Relaxed surfaces of NaHf5Ti2Te7Si7 (C2/c)

Miller indices refer to the conventional cell with roughly a = 8.1 Å, b = 23.2 Å, c = 13.1 Å, beta = 119.8°. A slab's termination, or an adsorbate's site, needn't be the most stable one. Unless it was free, the lattice is the bulk crystal's, which may come from another functional.

A (010) slab (10 Hf, 2 Na, 14 Si, 14 Te and 4 Ti atoms), relaxed in r2SCAN:
44
Lattice="8.119 0 0 -1.6117 11.3704 0 0 0 26.2907" pbc="T T F"
Na 1.627 2.843 7.741
Te 0.865 0.394 9.685
Te 4.042 1.998 9.693
Te 7.33 3.687 9.693
Te 2.389 5.291 9.685
Te 5.741 6.883 9.692
Te 4.02 10.172 9.692
Te 0.821 8.528 9.768
Hf 6.511 1.216 11.07
Hf 1.627 2.843 11.121
Hf 4.862 4.469 11.07
Ti 0.006 6.096 11.147
Hf 3.27 7.717 11.061
Hf 6.491 9.338 11.061
Ti 1.636 10.96 11.147
Si 4.855 0.401 13.131
Si 5.686 2.843 13.141
Si 6.517 5.284 13.131
Si 1.629 6.879 13.133
Si -0.798 7.699 13.122
Si 4.88 8.528 13.149
Si 2.44 9.357 13.122
Si 0.012 10.176 13.133
Si 2.435 1.194 13.158
Si 0.007 2.014 13.169
Si 3.246 3.672 13.169
Si 0.818 4.491 13.158
Si 4.049 6.086 13.16
Si 5.712 10.969 13.16
Ti 0.812 0.411 15.144
Ti 2.441 5.274 15.144
Hf 4.076 2.032 15.23
Hf 7.297 3.653 15.23
Hf 5.705 6.901 15.221
Hf 0.821 8.528 15.17
Hf 4.056 10.154 15.221
Te 1.627 2.843 16.523
Te 6.547 1.198 16.598
Te 4.826 4.487 16.598
Te 0.059 6.079 16.606
Te 3.236 7.683 16.597
Te 6.525 9.372 16.597
Te 1.583 10.977 16.606
Na 0.821 8.528 18.55

A (010) slab (10 Hf, 2 Na, 14 Si, 14 Te and 4 Ti atoms), relaxed in r2SCAN:
44
Lattice="8.119 0 0 -1.6117 11.3704 0 0 0 26.9974" pbc="T T F"
Na 4.88 8.528 7.781
Te 0.851 0.383 10.031
Te 2.403 5.303 10.031
Te 4.048 1.982 10.054
Te 7.324 3.703 10.054
Te 5.753 6.875 10.078
Te 0.821 8.528 10.103
Te 4.008 10.18 10.078
Hf 6.518 1.24 11.422
Hf 1.627 2.843 11.414
Hf 4.855 4.445 11.422
Hf 3.25 7.699 11.438
Hf 6.511 9.356 11.438
Ti 0.033 6.095 11.504
Ti 1.609 10.961 11.504
Si 4.86 0.394 13.478
Si 2.429 1.197 13.493
Si 0.018 2.02 13.511
Si 5.686 2.843 13.498
Si 3.236 3.665 13.511
Si 0.825 4.488 13.493
Si 6.513 5.291 13.478
Si 4.054 6.079 13.519
Si 1.623 6.882 13.504
Si -0.788 7.705 13.486
Si 4.88 8.528 13.5
Si 2.43 9.351 13.486
Si 0.019 10.173 13.504
Si 5.707 10.977 13.519
Ti 0.839 0.41 15.493
Ti 2.414 5.275 15.493
Hf 4.056 2.014 15.559
Hf 7.317 3.671 15.559
Hf 5.712 6.925 15.576
Hf 0.821 8.528 15.583
Hf 4.049 10.131 15.576
Te 6.559 1.19 16.919
Te 1.627 2.843 16.894
Te 4.814 4.495 16.919
Te 3.242 7.667 16.944
Te 6.519 9.388 16.944
Te 0.045 6.068 16.966
Te 1.597 10.988 16.966
Na 5.686 2.843 19.217

A (22-1) slab (30 Hf, 6 Na, 42 Si, 42 Te and 12 Ti atoms), relaxed in r2SCAN with the first 48 atoms held:
132
Lattice="12.3314 0 0 1.6116 23.2058 0 0 0 26.1807" pbc="T T F"
Si 4.702 5.902 11.079
Te 8.219 4.263 11.168
Si 4.426 3.41 11.345
Te 0.909 5.049 11.256
Hf 2.499 7.5 11.491
Hf 7.729 19.941 11.482
Si 4.145 0.834 11.597
Te 9.326 22.381 11.613
Te 2.007 23.165 11.796
Si 5.492 21.522 11.865
Hf 1.937 2.427 12.022
Hf 7.191 14.838 12.032
Na 10.027 1.576 12.094
Te 8.768 17.294 12.137
Si 5.234 18.969 12.15
Si 4.946 16.418 12.426
Te 1.439 18.05 12.391
Ti 6.581 9.767 12.539
Hf 3.003 20.531 12.57
Te 8.218 12.178 12.738
Si 4.678 13.9 12.692
Te 0.967 13.008 12.937
Si 4.426 11.323 12.954
Ti 6.054 4.702 13.052
Ti 2.544 15.449 13.128
Te 7.63 7.144 13.244
Si 4.171 8.829 13.227
Te 12.711 7.973 13.443
Si 3.92 6.251 13.489
Ti 2.017 10.384 13.642
Hf 7.206 22.827 13.611
Te 7.158 2.101 13.79
Si 3.651 3.733 13.755
Si 3.364 1.182 14.031
Te 12.16 2.857 14.044
Hf 1.406 5.313 14.149
Na 10.902 18.575 14.086
Hf 6.661 17.725 14.159
Si 4.717 21.835 14.316
Te 8.202 20.192 14.385
Si 4.453 19.317 14.584
Te 13.215 20.976 14.568
Hf 0.868 0.211 14.699
Hf 6.098 12.651 14.69
Si 4.171 16.742 14.836
Te 7.689 15.102 14.924
Te 12.71 15.888 15.013
Si 3.896 14.249 15.101
Te 3.694 17.247 7.156
Te 9.448 11.436 7.317
Te 8.883 6.399 7.726
Te 2.505 12.296 7.932
Si 6.03 13.109 7.944
Hf 8.152 9.137 8.04
Hf 4.596 19.692 8.045
Si 5.936 10.607 8.196
Si 7.137 15.187 8.151
Te 8.208 1.289 8.263
Hf 4.021 14.726 8.409
Hf 7.518 4.007 8.507
Te 2.105 7.171 8.507
Si 5.652 8.096 8.506
Si 5.37 5.574 8.732
Te 9.25 19.549 8.804
Hf 3.497 9.697 8.882
Na 11.869 12.502 8.927
Si 5.076 3.069 8.988
Ti 8.526 22.197 9.037
Te 1.718 2.129 9.098
Si 4.836 0.519 9.236
Ti 3.048 4.626 9.484
Na 11.452 7.282 9.508
Ti 8.08 17.172 9.484
Te 2.424 20.417 9.52
Si 6.226 21.263 9.45
Hf 7.73 12.02 9.777
Si 6.048 18.6 9.813
Te 9.264 14.553 9.877
Si 5.746 16.079 10.046
Ti 4.124 22.804 10.029
Te 1.893 15.245 10.243
Si 5.487 13.534 10.32
Hf 7.161 6.891 10.396
Hf 3.529 17.668 10.37
Si 5.244 10.982 10.571
Te 8.892 9.313 10.69
Si 4.982 8.496 10.843
Te 1.386 10.13 10.818
Hf 6.58 1.802 10.899
Hf 2.977 12.58 10.928
Hf 5.621 7.572 15.252
Si 3.615 11.656 15.338
Hf 2.018 18.349 15.282
Te 7.211 10.021 15.362
Te 12.037 10.838 15.491
Si 3.353 9.169 15.609
Hf 5.068 2.484 15.811
Hf 1.437 13.261 15.785
Te 6.704 4.907 15.937
Si 3.11 6.617 15.861
Si 2.852 4.072 16.134
Ti 6.086 20.553 16.152
Te 11.665 5.598 16.304
Si 2.55 1.551 16.368
Hf 0.868 8.132 16.404
Ti 0.517 2.98 16.697
Na 9.477 12.87 16.673
Ti 5.549 15.526 16.697
Si 3.983 22.095 16.731
Te 7.785 22.94 16.66
Si 3.762 19.633 16.945
Te 6.879 18.022 17.083
Ti 1.683 21.16 17.143
Si 3.522 17.082 17.193
Na 9.06 7.649 17.254
Hf 5.101 10.454 17.299
Te 11.679 0.602 17.376
Si 3.227 14.577 17.448
Si 2.946 12.056 17.674
Te 6.492 12.981 17.673
Hf 13.411 16.144 17.674
Hf 4.577 5.425 17.771
Te 12.721 18.862 17.918
Si 1.461 4.964 18.03
Si 2.662 9.544 17.984
Hf 4.001 0.459 18.136
Hf 12.777 11.014 18.141
Si 2.568 7.042 18.237
Te 6.093 7.856 18.249
Te 12.046 13.752 18.455
Te 11.481 8.716 18.863
Te 4.903 2.904 19.025

A (11-4) slab (40 Hf, 8 Na, 56 Si, 56 Te and 16 Ti atoms), relaxed in r2SCAN:
176
Lattice="12.3314 0 0 3.7825 27.0293 0 0 0 27.9819" pbc="T T F"
Te 10.043 12.669 7.3
Te 5.516 7.356 7.359
Te 8.535 17.443 7.618
Hf 5.484 4.633 7.847
Te 3.97 11.945 7.827
Si 10.217 21.97 7.897
Te 14.627 16.761 8.1
Te 7.106 22.434 8.093
Si 9.326 24.452 8.111
Si 4.58 0.047 8.322
Si 4.047 2.487 8.329
Na 7.148 12.162 8.256
Ti 3.843 9.246 8.405
Hf 9.969 15.144 8.381
Te 1.325 0.018 8.741
Si 3.071 4.913 8.681
Hf 8.519 20.038 8.688
Hf 2.314 14.046 8.768
Te 13.259 21.608 8.847
Si 2.302 7.281 8.955
Ti 7.054 25.068 9.086
Te 11.481 26.453 9.12
Si 1.46 9.676 9.176
Hf 13.088 18.812 9.192
Te 11.879 4.879 9.299
Hf 1.56 2.821 9.447
Si 12.959 12.055 9.438
Ti 11.34 23.65 9.423
Si 12.205 14.471 9.668
Te 10.13 9.709 9.805
Hf 6.115 1.661 9.901
Si 11.426 16.86 9.892
Hf 12.156 7.648 9.984
Te 6.954 4.535 10.147
Si 10.628 19.276 10.097
Hf 4.545 6.546 10.279
Si 9.861 21.742 10.298
Ti 10.576 12.496 10.413
Te 8.233 14.456 10.423
Si 9.058 24.187 10.504
Te 5.205 9.438 10.725
Si 8.283 26.655 10.718
Hf 2.903 11.376 10.785
Te 6.737 19.346 10.784
Si 3.709 2.11 10.937
Na 7.96 7.76 10.91
Hf 8.884 17.324 10.856
Si 2.909 4.482 11.148
Te 5.268 24.195 11.109
Te 3.522 14.299 11.219
Hf 7.362 22.182 11.246
Ti 13.522 16.099 11.332
Na 3.155 21.965 11.333
Si 2.047 6.904 11.382
Hf 1.978 0.039 11.639
Si 13.571 9.319 11.62
Te 12.198 2.081 11.66
Te 14.297 18.909 11.669
Hf 12.063 20.981 11.674
Si 12.71 11.757 11.845
Te 12.64 23.836 11.934
Hf 10.519 25.861 12.042
Ti 12.778 4.874 12.146
Si 11.894 14.137 12.097
Te 10.606 6.8 12.219
Si 11.111 16.561 12.336
Te 7.274 1.718 12.502
Si 10.317 18.982 12.55
Ti 5.033 3.684 12.62
Hf 11.024 9.709 12.644
Te 8.961 11.74 12.661
Si 9.552 21.409 12.779
Te 5.636 6.497 12.979
Hf 3.477 8.566 13.048
Si 8.806 23.839 12.957
Hf 9.386 14.578 13.17
Te 7.284 16.687 13.2
Si 7.99 26.293 13.164
Si 3.423 1.715 13.378
Te 3.924 11.431 13.536
Si 2.599 4.128 13.6
Hf 14.113 13.39 13.561
Ti 7.882 19.471 13.619
Te 5.73 21.407 13.582
Na 9.939 0.888 13.811
Si 1.76 6.525 13.857
Hf 6.275 24.284 13.945
Te 2.306 16.224 13.992
Hf 12.54 18.239 14.037
Te 4.178 26.298 13.989
Si 13.273 8.968 14.125
Na 5.094 14.605 14.171
Hf 0.92 2.103 14.42
Te 11.109 4.062 14.446
Si 12.433 11.365 14.381
Te 13.085 21.115 14.4
Ti 10.933 23.051 14.363
Si 11.61 13.778 14.604
Hf 5.647 0.915 14.811
Si 10.826 16.229 14.818
Te 11.531 25.835 14.782
Hf 11.556 6.927 14.934
Te 9.397 8.996 15.003
Si 10.009 18.683 15.025
Si 9.263 21.114 15.203
Te 6.071 3.753 15.321
Hf 4.009 5.784 15.338
Ti 10 11.809 15.362
Si 8.498 23.54 15.432
Te 7.759 13.775 15.48
Si 7.705 25.961 15.645
Te 4.427 8.693 15.763
Ti 2.254 10.618 15.836
Si 3.139 1.355 15.885
Hf 8.296 16.662 15.94
Te 6.175 18.686 16.048
Si 2.323 3.736 16.137
Te 2.835 13.412 16.322
Hf 13.055 15.454 16.343
Hf 6.752 21.541 16.308
Te 4.518 23.613 16.313
Si 1.462 6.174 16.361
Si 12.986 8.589 16.6
Na 3.329 20.557 16.649
Ti 5.293 26.423 16.65
Hf 11.454 20.34 16.736
Te 11.511 1.194 16.763
Si 12.123 11.011 16.834
Te 13.548 18.327 16.873
Si 11.324 13.383 17.045
Na 7.073 7.733 17.071
Hf 9.931 25.199 17.126
Hf 12.13 4.117 17.197
Te 12.078 23.177 17.198
Te 9.828 6.055 17.257
Si 10.532 15.868 17.264
Si 9.757 18.335 17.478
Te 6.8 1.037 17.559
Ti 4.457 2.997 17.569
Hf 10.488 8.947 17.703
Si 8.954 20.78 17.684
Te 8.079 10.958 17.835
Si 8.187 23.246 17.885
Hf 2.877 7.845 17.997
Hf 8.918 13.832 18.08
Si 7.389 25.662 18.09
Te 4.903 5.784 18.177
Si 2.827 1.022 18.314
Si 2.074 3.438 18.544
Hf 13.473 12.672 18.535
Ti 7.475 18.872 18.559
Te 3.154 10.614 18.683
Si 1.241 5.817 18.806
Hf 5.727 23.711 18.79
Te 7.334 16.069 18.862
Ti 11.761 17.454 18.896
Si 12.731 8.212 19.027
Te 5.556 20.914 19.135
Hf 0.387 1.447 19.214
Te 13.708 15.475 19.241
Si 11.962 10.58 19.301
Hf 10.296 22.484 19.294
Hf 5.064 0.349 19.601
Ti 11.19 6.247 19.577
Na 7.885 3.331 19.726
Si 10.986 13.006 19.653
Si 10.453 15.446 19.66
Si 9.489 18.07 19.871
Te 11.71 20.088 19.889
Te 4.189 25.761 19.882
Hf 9.549 10.86 20.135
Si 8.598 20.553 20.085
Te 11.062 3.548 20.155
Te 10.28 25.079 20.364
Te 9.517 8.137 20.622
Te 4.99 2.824 20.682

A (110) slab (30 Hf, 6 Na, 42 Si, 42 Te and 12 Ti atoms), relaxed in r2SCAN with the first 33 atoms held:
132
Lattice="12.3314 0 0 2.1422 12.9244 0 0 0 35.192" pbc="T T F"
Te 13.299 10.307 15.182
Si 4.678 11.232 15.207
Si 2.804 0.795 15.684
Te 6.626 1.716 15.662
Hf 5.587 4.439 15.805
Te 11.628 2.367 16.125
Ti 2.544 12.587 16.075
Si 3.092 3.315 16.162
Si 3.35 5.841 16.631
Te 7.183 6.736 16.639
Hf 6.098 9.457 16.756
Hf 0.861 4.688 17.017
Te 12.197 7.433 17.042
Si 3.614 8.328 17.106
Si 3.896 10.866 17.614
Hf 4.519 1.541 17.722
Te 7.689 11.734 17.692
Na 9.497 8.894 17.798
Na 8.759 2.376 17.9
Hf 13.738 9.728 17.976
Te 12.71 12.46 18.006
Si 2.029 0.404 18.084
Si 2.311 2.941 18.592
Te 6.06 3.837 18.656
Hf 5.064 6.582 18.681
Hf 12.158 1.813 18.943
Te 11.073 4.533 19.059
Si 2.574 5.429 19.067
Si 2.833 7.954 19.536
Te 6.628 8.903 19.573
Ti 5.523 11.606 19.623
Hf 12.669 6.83 19.893
Si 3.121 10.475 20.014
Te 8.389 0.642 7.428
Si 5.585 8.749 8.06
Si 6.929 12.526 8.148
Te 1.7 1.026 8.326
Te 9.001 5.574 8.322
Hf 7.641 3.059 8.417
Si 5.158 2.028 8.591
Ti 4.784 11.22 8.613
Si 5.37 4.43 9.057
Na 10.962 0.896 9.185
Hf 8.024 8.102 9.202
Te 2.131 6.02 9.251
Ti 3.075 3.305 9.472
Si 5.623 6.863 9.501
Te 9.618 10.382 9.509
Hf 6.697 0.225 9.955
Si 6.02 9.609 10.183
Te 2.506 11.037 10.172
Hf 3.543 8.348 10.338
Na 11.494 6.115 10.377
Si 6.362 12.017 10.45
Si 4.466 1.625 10.941
Te 8.388 2.513 11.023
Hf 7.167 5.231 10.973
Hf 1.945 0.442 11.2
Te 0.88 3.18 11.244
Si 4.701 4.061 11.4
Si 4.951 6.609 11.897
Te 8.821 7.457 11.872
Hf 7.843 10.238 11.975
Hf 2.455 5.492 12.162
Te 1.36 8.192 12.308
Si 5.237 9.068 12.394
Si 5.512 11.603 12.826
Te 9.359 12.559 12.785
Ti 6.061 2.351 12.944
Hf 2.991 10.48 13.14
Te 12.158 0.267 13.236
Si 3.65 1.206 13.284
Si 3.897 3.697 13.763
Te 7.638 4.627 13.773
Ti 6.58 7.312 13.877
Hf 1.39 2.584 14.096
Te 12.705 5.336 14.198
Si 4.152 6.227 14.257
Si 4.406 8.694 14.742
Te 8.244 9.558 14.76
Hf 7.208 12.323 14.834
Ti 2.002 7.592 15.092
Te 11.611 9.571 20.021
Si 1.237 0.03 20.498
Te 4.954 0.947 20.506
Ti 3.921 3.681 20.59
Hf 13.19 11.87 20.868
Te 10.028 1.695 20.97
Si 1.504 2.57 20.986
Si 1.771 5.036 21.428
Te 5.544 5.949 21.502
Hf 4.531 8.701 21.612
Ti 11.681 3.944 21.798
Te 10.589 6.642 21.878
Si 2.022 7.581 21.929
Si 2.268 10.069 22.406
Hf 2.932 0.791 22.548
Te 6.114 11.01 22.494
Ti 12.186 8.938 22.734
Te 11.046 11.676 22.95
Si 2.556 12.587 22.915
Si 0.673 2.185 23.35
Te 4.556 3.098 23.339
Hf 3.454 5.797 23.524
Hf 10.492 1.033 23.778
Te 9.356 3.8 23.765
Si 0.947 4.657 23.798
Si 1.196 7.201 24.249
Te 5.062 8.094 24.471
Hf 3.956 10.808 24.503
Hf 11.059 6.03 24.647
Te 9.861 8.758 24.635
Si 13.784 9.646 24.737
Hf 2.435 2.968 25.294
Si 14.018 12.155 25.278
Na 6.755 5.223 25.37
Te 3.594 0.273 25.522
Hf 11.568 10.987 25.719
Si 12.314 1.768 25.834
Si 12.583 4.303 26.159
Ti 2.815 7.908 26.189
Te 8.77 0.814 26.346
Hf 10.139 3.205 26.361
Te 3.792 5.233 26.461
Na 7.175 10.226 26.495
Si 12.843 6.776 26.575
Ti 3.476 12.716 26.854
Si 13.073 9.122 27.016
Hf 10.599 8.202 27.245
Te 9.255 5.693 27.387
Te 4.028 10.17 27.468
Te 9.738 10.613 28.184

A (13-2) slab (30 Hf, 6 Na, 42 Si, 42 Te and 12 Ti atoms), relaxed in r2SCAN:
132
Lattice="14.9657 0 0 -7.0472 14.8727 0 0 0 30.7034" pbc="T T F"
Te 6.527 8.543 7.498
Te 11.058 6.655 8.161
Si -1.131 10.876 8.196
Hf -1.603 8.274 8.3
Te -0.155 5.896 8.769
Si 2.336 10.196 8.839
Te 2.521 13.965 8.807
Ti 1.945 7.734 9.119
Si -3.302 10.124 9.17
Ti -2.738 12.5 9.369
Te 3.304 5.322 9.511
Hf 5.468 7.147 9.642
Si 5.897 9.854 9.581
Hf 0.706 12.191 9.814
Si 0.214 9.57 9.869
Te 6.237 13.639 9.908
Te 6.864 4.75 10.17
Hf 8.995 6.729 10.163
Si 9.438 9.394 10.178
Hf 4.062 11.816 10.294
Te -5.111 13.077 10.36
Si 3.727 9.07 10.483
Na 11.035 0.913 10.827
Hf -2.459 6.139 10.755
Si -1.989 8.836 10.887
Te 10.368 4.219 10.973
Hf 7.657 11.325 11.065
Si 7.23 8.574 11.206
Hf 1.096 5.537 11.476
Te -1.152 3.642 11.614
Si 1.507 8.234 11.576
Te -1.454 12.785 11.658
Na 0.185 0.451 11.784
Si 10.742 8.027 11.819
Hf -3.765 10.755 11.789
Ti 4.637 5.042 12.22
Te 2.457 3.092 12.254
Si 5.073 7.673 12.254
Te 1.999 12.038 12.324
Si -0.681 7.42 12.499
Ti -0.197 10.054 12.473
Hf 8.148 4.442 12.832
Te 5.932 2.567 12.914
Si 8.58 7.169 12.865
Te 5.476 11.48 12.914
Si 2.872 6.823 13.173
Hf 3.303 9.538 13.164
Si -2.877 6.574 13.509
Te 9.517 1.968 13.616
Ti 11.669 3.942 13.562
Te 8.942 11.002 13.655
Si 6.382 6.31 13.836
Ti 6.805 8.971 13.796
Hf 0.228 3.324 14.183
Si 0.654 6.02 14.186
Te 12.992 1.43 14.334
Te -2.368 10.413 14.316
Si 9.916 5.746 14.526
Hf 10.348 8.488 14.494
Hf 3.749 2.745 14.85
Si 4.201 5.457 14.837
Te 1.494 0.8 14.977
Te 1.089 9.833 15.05
Si -1.565 5.182 15.166
Hf -1.102 7.896 15.189
Na 3.282 12.247 15.328
Na -4.153 12.705 15.375
Hf 7.278 2.183 15.515
Si 7.741 4.897 15.537
Te 5.087 0.246 15.654
Te 4.682 9.28 15.727
Si 1.974 4.623 15.866
Hf 2.427 7.334 15.854
Hf 10.793 1.592 16.209
Si 11.226 4.334 16.178
Te 8.15 8.65 16.369
Te 1.497 14.539 16.388
Si 5.521 4.06 16.517
Hf 5.947 6.756 16.521
Ti 14.336 1.108 16.908
Si -0.206 3.77 16.867
Te 5.152 13.95 17.049
Ti 9.473 6.138 17.141
Te -3.341 8.111 17.087
Si 9.053 3.506 17.195
Hf 2.873 0.542 17.54
Si 3.304 3.256 17.53
Si 12.562 2.911 17.838
Te 0.244 7.513 17.79
Te -6.348 13.473 17.79
Hf -1.972 5.637 17.871
Ti 6.373 0.026 18.23
Si 6.857 2.66 18.205
Si 1.103 2.406 18.45
Te 3.718 6.988 18.45
Te -2.871 12.914 18.38
Ti 1.539 5.038 18.483
Si 10.399 2.053 18.884
Na 5.991 9.628 18.92
Hf 2.893 14.198 18.915
Te 0.583 12.167 19.046
Si 4.669 1.845 19.127
Te 7.328 6.438 19.089
Hf 5.08 4.543 19.227
Si 13.911 1.506 19.497
Hf 6.437 13.628 19.639
Te 10.774 5.861 19.731
Si 8.165 1.244 19.816
Hf 8.635 3.94 19.948
Na 10.107 9.167 19.877
Si 2.449 1.01 20.22
Te 4.239 11.875 20.343
Hf -4.934 13.136 20.409
Si 11.704 0.685 20.525
Hf 12.147 3.35 20.54
Te -0.688 5.33 20.534
Si 5.962 0.51 20.835
Te 7.858 11.313 20.795
Hf -1.577 12.761 20.89
Si 0.279 0.225 21.122
Hf 0.707 2.933 21.061
Te 2.872 4.758 21.193
Ti 1.866 12.452 21.334
Si 2.43 14.829 21.533
Ti 4.231 2.346 21.585
Te 6.33 4.184 21.934
Te -3.393 10.988 21.896
Si -3.207 14.756 21.864
Hf 7.779 1.805 22.404
Te 10.084 3.425 22.542
Si 0.26 14.076 22.507
Te -0.351 1.537 23.205

A (112) slab (30 Hf, 6 Na, 42 Si, 42 Te and 12 Ti atoms), relaxed in r2SCAN:
132
Lattice="12.3314 0 0 -4.8436 24.3017 0 0 0 26.5745" pbc="T T F"
Te 0.325 8.266 7.322
Te 4.551 22.316 7.27
Te 1.478 12.157 7.381
Na 3.149 9.541 7.67
Te 8.558 13.549 7.897
Te 6.042 8.668 8.1
Te -3.2 18.768 8.124
Na 7.364 21.334 8.058
Te -2.15 22.677 8.168
Si 7.356 2.471 8.95
Si 8.585 5.931 8.949
Si 9.592 9.508 9.031
Si -0.511 16.308 9.031
Si 0.481 19.753 8.957
Si 1.405 23.285 8.998
Si -1.713 12.844 9.137
Hf -0.248 10.515 9.2
Hf 3.856 24.278 9.23
Hf -1.291 7.223 9.296
Hf 2.894 21.071 9.254
Ti 9.691 3.678 9.395
Hf 0.778 13.906 9.396
Ti 1.693 17.535 9.48
Hf -1.85 20.499 10.115
Hf 6.321 6.76 10.198
Hf 7.328 10.073 10.262
Hf -2.828 17.045 10.266
Hf -0.828 23.854 10.306
Ti 5.343 3.089 10.427
Si 6.559 0.79 10.598
Si 7.64 4.309 10.564
Si 8.788 7.794 10.621
Ti 8.523 13.517 10.555
Si -0.384 18.177 10.65
Si 0.668 21.604 10.637
Si 9.853 11.216 10.74
Si -1.432 14.686 10.714
Te 10.422 1.525 10.991
Te -0.778 4.957 11.042
Te 3.509 18.889 11.016
Te 2.468 15.424 11.152
Te 0.277 8.543 11.271
Te 4.485 22.342 11.26
Te 1.265 11.885 11.354
Te 4.154 5.375 11.499
Te 3.025 1.936 11.588
Te 6.243 12.362 11.715
Te 7.311 15.777 11.732
Te 5.159 8.847 11.821
Te 8.438 19.292 11.819
Te -2.946 22.647 11.917
Si 6.869 2.631 12.395
Si 7.921 6.147 12.391
Si -0.144 20.014 12.425
Si 0.929 23.423 12.442
Si 9.006 9.583 12.462
Si -2.211 13.013 12.545
Si -1.157 16.542 12.478
Hf 9.328 3.788 12.718
Ti 2.287 21.16 12.749
Hf 8.27 0.294 12.777
Hf 10.443 7.236 12.776
Hf 1.331 17.694 12.781
Ti -0.905 10.718 12.87
Hf 0.246 14.163 12.882
Na 0.329 2.595 13.12
Na 4.486 14.931 13.455
Hf 4.569 3.363 13.692
Ti 5.72 6.809 13.704
Hf 6.704 10.29 13.799
Hf 8.876 17.233 13.797
Ti -2.315 20.667 13.825
Hf -1.36 24.134 13.793
Hf 7.818 13.738 13.856
Si 7.026 4.514 14.029
Si 5.972 0.984 14.096
Si 8.14 7.944 14.112
Si -0.958 18.404 14.133
Si 0.116 21.814 14.149
Si 9.225 11.379 14.183
Si -2.054 14.895 14.179
Te 2.918 19.181 14.657
Te 9.835 1.749 14.842
Te -0.344 8.679 14.754
Te 3.865 22.536 14.756
Te 10.903 5.164 14.859
Te 1.79 15.59 14.986
Te 0.661 12.151 15.075
Te 3.55 5.641 15.22
Te 4.539 8.983 15.303
Te 7.818 19.486 15.314
Te 2.347 2.102 15.423
Te 5.593 12.569 15.532
Te 6.724 16.002 15.583
Te -3.538 22.939 15.558
Si 7.294 6.31 15.835
Si 6.247 2.84 15.861
Si -0.696 20.224 15.937
Si 0.355 23.651 15.925
Ti 8.624 4.009 16.019
Si 8.358 9.732 15.954
Si 9.507 13.217 16.01
Si -1.744 16.736 15.976
Ti -0.528 14.437 16.148
Hf 7.643 0.481 16.308
Hf 9.818 7.453 16.313
Hf 0.8 17.973 16.268
Hf -1.506 10.767 16.377
Hf 1.821 21.329 16.459
Ti -1.722 24.293 17.094
Hf 4.037 3.62 17.179
Ti 7.455 13.848 17.179
Hf 6.106 10.304 17.278
Hf 8.446 17.55 17.344
Hf -2.923 20.756 17.32
Si 6.528 4.683 17.438
Hf 5.063 7.011 17.374
Si 5.326 1.218 17.544
Si 7.555 8.018 17.544
Si 8.562 11.595 17.626
Si -2.541 15.055 17.625
Si -1.433 18.542 17.577
Si -0.509 22.075 17.617
Te 2.121 19.151 18.407
Te -1.227 8.858 18.475
Na 4.939 20.493 18.516
Te 3.171 23.06 18.45
Te 8.589 3.977 18.678
Na 1.666 7.985 18.905
Te 3.337 5.37 19.193
Te 4.49 9.26 19.253
Te 7.752 19.512 19.304
